Relaxed structures: P-3m1 SrZn2P2(0001) on P6322 BaAl2O4(0001)

7 cells of SrZn2P2(0001) on 4 of BaAl2O4(0001), with [1-540] along [11-20]; the film is strained by −3.7% and −3.7% in the plane and +2.1% along its normal. The learned potential PET-MAD placed the film on the substrate, for up to three pairs of terminations. DFT then relaxed up to 6 Å on each side of the interface, with the rest of the substrate held and the rest of the film rigid, and the same atoms of each slab alone.

The interface (40 Al, 20 Ba, 80 O, 56 P, 28 Sr and 56 Zn atoms), relaxed in r2SCAN+rVV10:
280
Lattice="10.3668 0 0 -5.1834 8.9779 0 0 0 64" pbc="T T F"
O 2.599 1.495 7.418
O 7.783 1.495 7.418
O 0.008 5.984 7.418
O 5.191 5.984 7.418
Ba 5.179 -0.001 7.677
Ba 10.362 -0.001 7.677
Ba 2.587 4.488 7.677
Ba 7.77 4.488 7.677
Al 2.592 1.497 9.147
Al 7.775 1.497 9.147
Al 0 5.986 9.147
Al 5.183 5.986 9.147
O 3.359 0.008 9.732
O 8.542 0.008 9.732
O 0.914 1.577 9.723
O 6.098 1.577 9.723
O 3.496 2.909 9.729
O 8.68 2.909 9.729
O 0.767 4.497 9.732
O 5.95 4.497 9.732
O -1.678 6.066 9.723
O 3.506 6.066 9.723
O 0.904 7.398 9.729
O 6.088 7.398 9.729
Al -0.001 2.993 10.207
Al 5.182 2.993 10.207
Al -2.593 7.482 10.207
Al 2.591 7.482 10.207
Ba -0.001 0.001 11.947
Ba 5.183 0.001 11.947
O 0 2.989 11.948
O 5.184 2.989 11.948
Ba -2.593 4.49 11.947
Ba 2.591 4.49 11.947
O -2.591 7.478 11.948
O 2.592 7.478 11.948
Al 0 2.993 13.688
Al 5.183 2.993 13.688
Al -2.592 7.482 13.688
Al 2.592 7.482 13.688
O 1.823 0 14.166
O 7.006 0 14.166
O -0.911 1.579 14.166
O 4.272 1.579 14.166
O 1.68 2.91 14.166
O 6.864 2.91 14.166
O -0.769 4.489 14.166
O 4.415 4.489 14.166
O -3.503 6.068 14.166
O 1.68 6.068 14.166
O -0.911 7.399 14.166
O 4.272 7.399 14.166
Al 2.592 1.496 14.643
Al 7.775 1.496 14.643
Al 0 5.985 14.643
Al 5.183 5.985 14.643
Ba 0 0 16.382
Ba 5.183 0 16.382
O 2.592 1.496 16.382
O 7.775 1.496 16.382
Ba -2.592 4.489 16.382
Ba 2.592 4.489 16.382
O 0 5.985 16.382
O 5.183 5.985 16.382
Al 2.592 1.496 18.122
Al 7.775 1.496 18.122
Al 0 5.985 18.122
Al 5.183 5.985 18.122
O 3.361 0 18.599
O 8.544 0 18.599
O 0.911 1.579 18.599
O 6.095 1.579 18.599
O -1.68 2.91 18.599
O 3.503 2.91 18.599
O 0.769 4.489 18.599
O 5.952 4.489 18.599
O -1.68 6.068 18.599
O 3.503 6.068 18.599
O -4.272 7.399 18.599
O 0.911 7.399 18.599
Al 0 2.993 19.076
Al 5.183 2.993 19.076
Al -2.592 7.482 19.076
Al 2.592 7.482 19.076
Ba 0 0 20.816
Ba 5.183 0 20.816
O 0 2.993 20.816
O 5.183 2.993 20.816
Ba -2.592 4.489 20.816
Ba 2.592 4.489 20.816
O -2.592 7.482 20.816
O 2.592 7.482 20.816
Al 0 2.993 22.555
Al 5.183 2.993 22.555
Al -2.592 7.482 22.555
Al 2.592 7.482 22.555
O 1.823 0 23.032
O 7.006 0 23.032
O -0.911 1.579 23.032
O 4.272 1.579 23.032
O 1.68 2.91 23.032
O 6.864 2.91 23.032
O -0.769 4.489 23.032
O 4.415 4.489 23.032
O -3.503 6.068 23.032
O 1.68 6.068 23.032
O -0.911 7.399 23.032
O 4.272 7.399 23.032
Al 7.792 1.52 23.493
Al 5.14 5.984 23.504
Al 2.612 1.501 23.559
Al -0.001 5.965 23.562
Ba 5.172 8.97 25.142
O 8.089 1.873 25.174
Ba 2.583 4.433 25.23
Ba 7.736 4.498 25.153
O 4.702 5.965 25.181
O 2.69 1.631 25.331
Ba 0.055 8.796 25.276
O -0.031 5.854 25.367
O 2.856 8.557 26.572
Al 7.779 1.284 26.748
O -4.125 7.318 26.811
Al 5.126 5.996 26.854
Al 2.868 1.369 27.075
O 6.119 1.552 27.074
O 5.924 4.471 27.072
Al -0.144 5.728 27.163
O -1.716 8.711 27.274
O -1.842 5.864 27.627
O 1.249 1.316 27.738
O 0.545 4.179 27.684
O 8.846 2.108 27.825
O 3.769 2.718 27.791
Al 5.512 2.981 27.787
O 3.637 6.195 27.777
O 0.762 7.094 27.759
Al -2.718 7.391 27.766
Al 2.453 7.486 27.856
Al 0.113 2.549 28.159
Zn -2.596 5.266 29.595
Zn 1.579 0.485 29.748
Zn 0.12 7.947 29.666
Zn 8.249 1.657 29.752
Zn 4.088 6.509 29.754
Zn 4.115 2.803 29.892
Zn 0.952 4.407 29.929
P 6.595 3.288 30.093
P -4.078 7.167 30.058
P 2.475 8.382 30.15
P 3.808 0.648 30.51
P 0.124 2.178 30.542
P -0.604 5.907 30.642
P 3.089 4.645 30.697
Sr 6.071 1.16 32.33
Sr 4.629 8.844 32.334
Sr 5.387 5.026 32.399
Sr 2.375 2.452 32.534
Sr -1.383 3.775 32.485
Sr 1.629 6.364 32.496
Sr -2.09 7.589 32.484
P 1.615 0.322 34.438
P 8.296 1.593 34.38
P 4.615 2.894 34.417
P 0.881 4.182 34.449
P -2.82 5.461 34.449
P 3.871 6.747 34.408
P 0.148 8.041 34.439
Zn 3.854 0.758 35.129
Zn 0.151 2.041 35.129
Zn 6.816 3.323 35.129
Zn 3.113 4.606 35.129
Zn -0.589 5.888 35.129
Zn 6.075 7.171 35.129
Zn 2.373 8.453 35.129
Zn 1.634 0.333 36.957
Zn 8.299 1.615 36.957
Zn 4.596 2.898 36.957
Zn 0.894 4.18 36.957
Zn -2.808 5.463 36.957
Zn 3.856 6.745 36.957
Zn 0.153 8.028 36.957
P 3.856 0.759 37.668
P 0.153 2.042 37.668
P 6.817 3.324 37.668
P 3.115 4.607 37.668
P -0.587 5.889 37.668
P 6.077 7.172 37.668
P 2.375 8.455 37.668
Sr 6.077 1.187 39.659
Sr 2.374 2.469 39.659
Sr -1.328 3.752 39.659
Sr 5.336 5.035 39.659
Sr 1.634 6.317 39.659
Sr -2.069 7.6 39.659
Sr 4.596 8.882 39.659
P 1.633 0.33 41.65
P 8.297 1.613 41.65
P 4.595 2.895 41.65
P 0.892 4.178 41.65
P -2.81 5.461 41.65
P 3.854 6.743 41.65
P 0.152 8.026 41.65
Zn 3.854 0.758 42.359
Zn 0.151 2.041 42.359
Zn 6.816 3.323 42.359
Zn 3.113 4.606 42.359
Zn -0.589 5.888 42.359
Zn 6.075 7.171 42.359
Zn 2.373 8.453 42.359
Zn 1.634 0.333 44.187
Zn 8.299 1.615 44.187
Zn 4.596 2.898 44.187
Zn 0.894 4.18 44.187
Zn -2.808 5.463 44.187
Zn 3.856 6.745 44.187
Zn 0.153 8.028 44.187
P 3.856 0.759 44.898
P 0.153 2.042 44.898
P 6.817 3.324 44.898
P 3.115 4.607 44.898
P -0.587 5.889 44.898
P 6.077 7.172 44.898
P 2.375 8.455 44.898
Sr 6.077 1.187 46.889
Sr 2.374 2.469 46.889
Sr -1.328 3.752 46.889
Sr 5.336 5.035 46.889
Sr 1.634 6.317 46.889
Sr -2.069 7.6 46.889
Sr 4.596 8.882 46.889
P 1.633 0.33 48.88
P 8.297 1.613 48.88
P 4.595 2.895 48.88
P 0.892 4.178 48.88
P -2.81 5.461 48.88
P 3.854 6.743 48.88
P 0.152 8.026 48.88
Zn 3.854 0.758 49.59
Zn 0.151 2.041 49.59
Zn 6.816 3.323 49.59
Zn 3.113 4.606 49.59
Zn -0.589 5.888 49.59
Zn 6.075 7.171 49.59
Zn 2.373 8.453 49.59
Zn 1.634 0.333 51.418
Zn 8.299 1.615 51.418
Zn 4.596 2.898 51.418
Zn 0.894 4.18 51.418
Zn -2.808 5.463 51.418
Zn 3.856 6.745 51.418
Zn 0.153 8.028 51.418
P 3.856 0.759 52.125
P 0.153 2.042 52.125
P 6.817 3.325 52.125
P 3.115 4.607 52.125
P -0.587 5.89 52.125
P 6.077 7.172 52.125
P 2.375 8.455 52.125
Sr 6.076 1.187 54.098
Sr 2.373 2.47 54.098
Sr -1.329 3.752 54.098
Sr 5.335 5.035 54.098
Sr 1.633 6.317 54.098
Sr -2.069 7.6 54.098
Sr 4.595 8.882 54.098
P 1.632 0.334 56.208
P 8.297 1.616 56.208
P 4.594 2.899 56.208
P 0.892 4.181 56.208
P -2.811 5.464 56.208
P 3.854 6.747 56.208
P 0.151 8.029 56.208
Zn 3.854 0.76 56.6
Zn 0.151 2.043 56.6
Zn 6.816 3.325 56.6
Zn 3.113 4.608 56.6
Zn -0.589 5.89 56.6
Zn 6.075 7.173 56.6
Zn 2.373 8.456 56.6

The strained slab of P-3m1 SrZn2P2(0001) alone (56 P, 28 Sr and 56 Zn atoms), relaxed in r2SCAN+rVV10:
140
Lattice="10.3668 0 0 -5.1834 8.9779 0 0 0 40.32" pbc="T T F"
Zn 1.636 0.334 6.836
Zn 8.3 1.617 6.836
Zn 4.598 2.899 6.836
Zn 0.895 4.182 6.836
Zn -2.807 5.465 6.836
Zn 3.857 6.747 6.836
Zn 0.155 8.029 6.836
P 3.857 0.762 7.227
P 0.155 2.045 7.227
P 6.82 3.327 7.227
P 3.117 4.61 7.227
P -0.585 5.892 7.227
P 6.079 7.175 7.227
P 2.376 8.457 7.227
Sr 6.079 1.19 9.32
Sr 2.376 2.472 9.32
Sr -1.326 3.755 9.32
Sr 5.338 5.037 9.32
Sr 1.636 6.32 9.32
Sr -2.066 7.603 9.32
Sr 4.598 8.885 9.32
P 1.636 0.335 11.31
P 8.3 1.617 11.311
P 4.598 2.9 11.311
P 0.895 4.183 11.311
P -2.807 5.465 11.311
P 3.857 6.748 11.311
P 0.155 8.03 11.311
Zn 3.857 0.763 12.014
Zn 0.155 2.045 12.014
Zn 6.819 3.328 12.014
Zn 3.117 4.611 12.014
Zn -0.586 5.893 12.014
Zn 6.079 7.176 12.014
Zn 2.376 8.458 12.014
Zn 1.638 0.337 13.842
Zn 8.303 1.62 13.842
Zn 4.6 2.903 13.842
Zn 0.898 4.185 13.842
Zn -2.805 5.468 13.842
Zn 3.86 6.75 13.842
Zn 0.157 8.033 13.842
P 3.859 0.764 14.553
P 0.157 2.047 14.553
P 6.821 3.329 14.553
P 3.119 4.612 14.553
P -0.584 5.894 14.553
P 6.081 7.177 14.553
P 2.378 8.46 14.553
Sr 6.081 1.192 16.544
Sr 2.378 2.474 16.544
Sr -1.324 3.757 16.544
Sr 5.34 5.039 16.544
Sr 1.638 6.322 16.544
Sr -2.065 7.604 16.544
Sr 4.6 8.887 16.544
P 1.636 0.335 18.535
P 8.301 1.618 18.535
P 4.598 2.9 18.535
P 0.896 4.183 18.535
P -2.807 5.465 18.535
P 3.858 6.748 18.535
P 0.155 8.031 18.535
Zn 3.857 0.763 19.245
Zn 0.155 2.045 19.245
Zn 6.819 3.328 19.245
Zn 3.117 4.611 19.245
Zn -0.586 5.893 19.245
Zn 6.079 7.176 19.245
Zn 2.376 8.458 19.245
Zn 1.638 0.337 21.073
Zn 8.303 1.62 21.073
Zn 4.6 2.903 21.073
Zn 0.898 4.185 21.073
Zn -2.805 5.468 21.073
Zn 3.86 6.75 21.073
Zn 0.157 8.033 21.073
P 3.859 0.764 21.783
P 0.157 2.047 21.783
P 6.821 3.329 21.783
P 3.119 4.612 21.783
P -0.584 5.894 21.783
P 6.081 7.177 21.783
P 2.378 8.46 21.783
Sr 6.081 1.192 23.774
Sr 2.378 2.474 23.774
Sr -1.324 3.757 23.774
Sr 5.34 5.039 23.774
Sr 1.638 6.322 23.774
Sr -2.065 7.604 23.774
Sr 4.6 8.887 23.774
P 1.636 0.335 25.765
P 8.301 1.618 25.765
P 4.598 2.9 25.765
P 0.896 4.183 25.765
P -2.807 5.465 25.765
P 3.858 6.748 25.765
P 0.155 8.031 25.765
Zn 3.857 0.763 26.475
Zn 0.155 2.045 26.475
Zn 6.819 3.328 26.475
Zn 3.117 4.611 26.475
Zn -0.586 5.893 26.475
Zn 6.079 7.176 26.475
Zn 2.376 8.458 26.475
Zn 1.638 0.337 28.303
Zn 8.303 1.62 28.303
Zn 4.6 2.903 28.303
Zn 0.898 4.185 28.303
Zn -2.805 5.468 28.303
Zn 3.86 6.75 28.303
Zn 0.157 8.033 28.303
P 3.859 0.764 29.01
P 0.157 2.047 29.01
P 6.821 3.329 29.01
P 3.119 4.612 29.01
P -0.584 5.895 29.01
P 6.081 7.177 29.01
P 2.378 8.46 29.01
Sr 6.08 1.192 30.983
Sr 2.377 2.474 30.983
Sr -1.325 3.757 30.983
Sr 5.339 5.04 30.983
Sr 1.637 6.322 30.983
Sr -2.066 7.605 30.983
Sr 4.599 8.887 30.983
P 1.636 0.339 33.093
P 8.3 1.621 33.093
P 4.598 2.904 33.093
P 0.895 4.186 33.093
P -2.807 5.469 33.093
P 3.857 6.751 33.093
P 0.155 8.034 33.093
Zn 3.857 0.765 33.485
Zn 0.155 2.048 33.485
Zn 6.819 3.33 33.485
Zn 3.117 4.613 33.485
Zn -0.586 5.895 33.485
Zn 6.079 7.178 33.485
Zn 2.376 8.46 33.485

The interface (40 Al, 20 Ba, 80 O, 56 P, 28 Sr and 56 Zn atoms), relaxed in r2SCAN+rVV10:
280
Lattice="10.3668 0 0 -5.1834 8.9779 0 0 0 64" pbc="T T F"
Al 2.585 1.495 7.356
Al 7.768 1.495 7.356
Al -0.007 5.984 7.356
Al 5.177 5.984 7.356
O 3.333 0.004 7.574
O 8.517 0.004 7.574
O 0.919 1.592 7.567
O 6.102 1.592 7.567
O 3.5 2.888 7.587
O 8.683 2.888 7.587
O 0.742 4.493 7.574
O 5.925 4.493 7.574
O -1.673 6.081 7.567
O 3.511 6.081 7.567
O 0.908 7.376 7.587
O 6.091 7.376 7.587
Al -0.005 2.991 8.007
Al 5.178 2.991 8.007
Al -2.597 7.48 8.007
Al 2.587 7.48 8.007
Ba 5.179 -0.001 9.741
Ba 10.362 -0.001 9.741
Ba 2.587 4.488 9.741
Ba 7.771 4.488 9.741
O 0.004 2.99 9.757
O 5.188 2.99 9.757
O -2.587 7.479 9.757
O 2.596 7.479 9.757
Al 0 2.993 11.495
Al 5.183 2.993 11.495
Al -2.592 7.482 11.495
Al 2.592 7.482 11.495
O 1.823 0 11.973
O 7.006 0 11.973
O -0.911 1.579 11.973
O 4.272 1.579 11.973
O 1.68 2.91 11.973
O 6.864 2.91 11.973
O -0.769 4.489 11.973
O 4.415 4.489 11.973
O -3.503 6.068 11.973
O 1.68 6.068 11.973
O -0.911 7.399 11.973
O 4.272 7.399 11.973
Al 2.592 1.496 12.45
Al 7.775 1.496 12.45
Al 0 5.985 12.45
Al 5.183 5.985 12.45
Ba 0 0 14.189
Ba 5.183 0 14.189
O 2.592 1.496 14.189
O 7.775 1.496 14.189
Ba -2.592 4.489 14.189
Ba 2.592 4.489 14.189
O 0 5.985 14.189
O 5.183 5.985 14.189
Al 2.592 1.496 15.928
Al 7.775 1.496 15.928
Al 0 5.985 15.928
Al 5.183 5.985 15.928
O 3.361 0 16.406
O 8.544 0 16.406
O 0.911 1.579 16.406
O 6.095 1.579 16.406
O -1.68 2.91 16.406
O 3.503 2.91 16.406
O 0.769 4.489 16.406
O 5.952 4.489 16.406
O -1.68 6.068 16.406
O 3.503 6.068 16.406
O -4.272 7.399 16.406
O 0.911 7.399 16.406
Al 0 2.993 16.883
Al 5.183 2.993 16.883
Al -2.592 7.482 16.883
Al 2.592 7.482 16.883
Ba 0 0 18.623
Ba 5.183 0 18.623
O 0 2.993 18.623
O 5.183 2.993 18.623
Ba -2.592 4.489 18.623
Ba 2.592 4.489 18.623
O -2.592 7.482 18.623
O 2.592 7.482 18.623
Al 0 2.993 20.362
Al 5.183 2.993 20.362
Al -2.592 7.482 20.362
Al 2.592 7.482 20.362
O 1.823 0 20.839
O 7.006 0 20.839
O -0.911 1.579 20.839
O 4.272 1.579 20.839
O 1.68 2.91 20.839
O 6.864 2.91 20.839
O -0.769 4.489 20.839
O 4.415 4.489 20.839
O -3.503 6.068 20.839
O 1.68 6.068 20.839
O -0.911 7.399 20.839
O 4.272 7.399 20.839
Al 2.592 1.496 21.317
Al 7.775 1.496 21.317
Al 0 5.985 21.317
Al 5.183 5.985 21.317
Ba 5.209 0.011 23.037
Ba 10.345 0.018 23.036
O 2.334 1.499 23.041
Ba 2.592 4.49 22.961
Ba 7.771 4.463 23.036
O 5.31 5.763 23.041
O 0.13 6.208 23.041
O 7.775 1.498 23.099
Al 2.564 1.538 24.762
Al 5.163 5.943 24.762
Al 0.048 5.992 24.762
Al 7.776 1.499 24.878
O 3.596 2.929 24.992
O 0.738 4.404 24.993
O 3.443 6.142 24.993
O 3.368 0.004 25.084
O -1.683 6.062 25.084
O -4.278 7.408 25.083
O 8.511 0 25.395
O 6.111 1.612 25.399
O -1.66 2.884 25.397
O 1.021 1.663 25.607
O 5.829 4.545 25.605
O 0.926 7.269 25.603
Al -2.592 7.483 25.592
Al 5.104 2.958 25.893
Al 0.008 3.084 25.894
Al 2.663 7.435 25.891
Ba 2.592 4.493 27.044
Ba 4.872 0.001 27.344
Ba -2.439 4.761 27.345
O -2.593 7.483 27.32
Ba -5.026 8.713 27.343
O 4.554 2.685 27.552
O 0.044 3.701 27.551
O 3.175 7.098 27.55
Zn 4.213 2.849 29.511
Zn 0.35 3.922 29.511
Zn 3.206 6.731 29.511
Zn 7.772 1.512 30.076
P 2.59 4.502 30.245
Zn 1.2 0.196 30.288
Zn 7.013 5.459 30.286
Zn -0.45 7.859 30.289
P 3.39 0.723 30.446
P -0.365 1.873 30.445
P 6.345 3.264 30.443
P -1.085 5.699 30.445
P 5.46 7.09 30.448
P 1.786 8.378 30.44
Sr 1.865 2.442 32.428
Sr 4.737 4.91 32.428
Sr 1.164 6.163 32.427
Sr 5.544 1.138 32.52
Sr -1.806 3.629 32.522
Sr 4.025 8.749 32.521
Sr -2.596 7.498 32.599
P 1.103 0.246 34.48
P 7.771 1.513 34.502
P 4.061 2.801 34.49
P 0.375 4.081 34.49
P 7.019 5.349 34.48
P 3.326 6.634 34.49
P -0.358 7.921 34.479
Zn 3.328 0.658 35.188
Zn -0.374 1.941 35.188
Zn 6.29 3.224 35.188
Zn 2.588 4.506 35.188
Zn -1.115 5.789 35.188
Zn 5.55 7.071 35.188
Zn 1.847 8.354 35.188
Zn 1.109 0.233 37.016
Zn 7.773 1.515 37.016
Zn 4.071 2.798 37.016
Zn 0.368 4.081 37.016
Zn 7.033 5.363 37.016
Zn 3.33 6.646 37.016
Zn -0.372 7.928 37.016
P 3.33 0.66 37.727
P -0.372 1.942 37.727
P 6.292 3.225 37.727
P 2.59 4.507 37.727
P -1.113 5.79 37.727
P 5.551 7.072 37.727
P 1.849 8.355 37.727
Sr 5.551 1.087 39.718
Sr 1.849 2.37 39.718
Sr -1.853 3.652 39.718
Sr 4.811 4.935 39.718
Sr 1.108 6.217 39.718
Sr -2.594 7.5 39.718
Sr 4.07 8.783 39.718
P 1.107 0.231 41.709
P 7.772 1.513 41.709
P 4.069 2.796 41.709
P 0.367 4.078 41.709
P 7.031 5.361 41.709
P 3.329 6.644 41.709
P -0.374 7.926 41.709
Zn 3.328 0.658 42.418
Zn -0.374 1.941 42.418
Zn 6.29 3.224 42.418
Zn 2.588 4.506 42.418
Zn -1.115 5.789 42.418
Zn 5.55 7.071 42.418
Zn 1.847 8.354 42.418
Zn 1.109 0.233 44.246
Zn 7.773 1.515 44.246
Zn 4.071 2.798 44.246
Zn 0.368 4.081 44.246
Zn 7.033 5.363 44.246
Zn 3.33 6.646 44.246
Zn -0.372 7.928 44.246
P 3.33 0.66 44.957
P -0.372 1.942 44.957
P 6.292 3.225 44.957
P 2.59 4.507 44.957
P -1.113 5.79 44.957
P 5.551 7.072 44.957
P 1.849 8.355 44.957
Sr 5.551 1.087 46.948
Sr 1.849 2.37 46.948
Sr -1.853 3.652 46.948
Sr 4.811 4.935 46.948
Sr 1.108 6.217 46.948
Sr -2.594 7.5 46.948
Sr 4.07 8.783 46.948
P 1.107 0.231 48.939
P 7.772 1.513 48.939
P 4.069 2.796 48.939
P 0.367 4.078 48.939
P 7.031 5.361 48.939
P 3.329 6.644 48.939
P -0.374 7.926 48.939
Zn 3.328 0.658 49.649
Zn -0.374 1.941 49.649
Zn 6.29 3.224 49.649
Zn 2.588 4.506 49.649
Zn -1.115 5.789 49.649
Zn 5.55 7.071 49.649
Zn 1.847 8.354 49.649
Zn 1.109 0.233 51.477
Zn 7.773 1.515 51.477
Zn 4.071 2.798 51.477
Zn 0.368 4.081 51.477
Zn 7.033 5.363 51.477
Zn 3.33 6.646 51.477
Zn -0.372 7.928 51.477
P 3.33 0.66 52.184
P -0.372 1.942 52.184
P 6.292 3.225 52.184
P 2.59 4.508 52.184
P -1.113 5.79 52.184
P 5.552 7.073 52.184
P 1.849 8.355 52.184
Sr 5.551 1.087 54.157
Sr 1.848 2.37 54.157
Sr -1.854 3.652 54.157
Sr 4.81 4.935 54.157
Sr 1.108 6.218 54.157
Sr -2.595 7.5 54.157
Sr 4.069 8.783 54.157
P 1.107 0.234 56.267
P 7.771 1.517 56.267
P 4.069 2.799 56.267
P 0.366 4.082 56.267
P 7.031 5.364 56.267
P 3.328 6.647 56.267
P -0.374 7.929 56.267
Zn 3.328 0.66 56.659
Zn -0.374 1.943 56.659
Zn 6.29 3.226 56.659
Zn 2.588 4.508 56.659
Zn -1.115 5.791 56.659
Zn 5.549 7.073 56.659
Zn 1.847 8.356 56.659
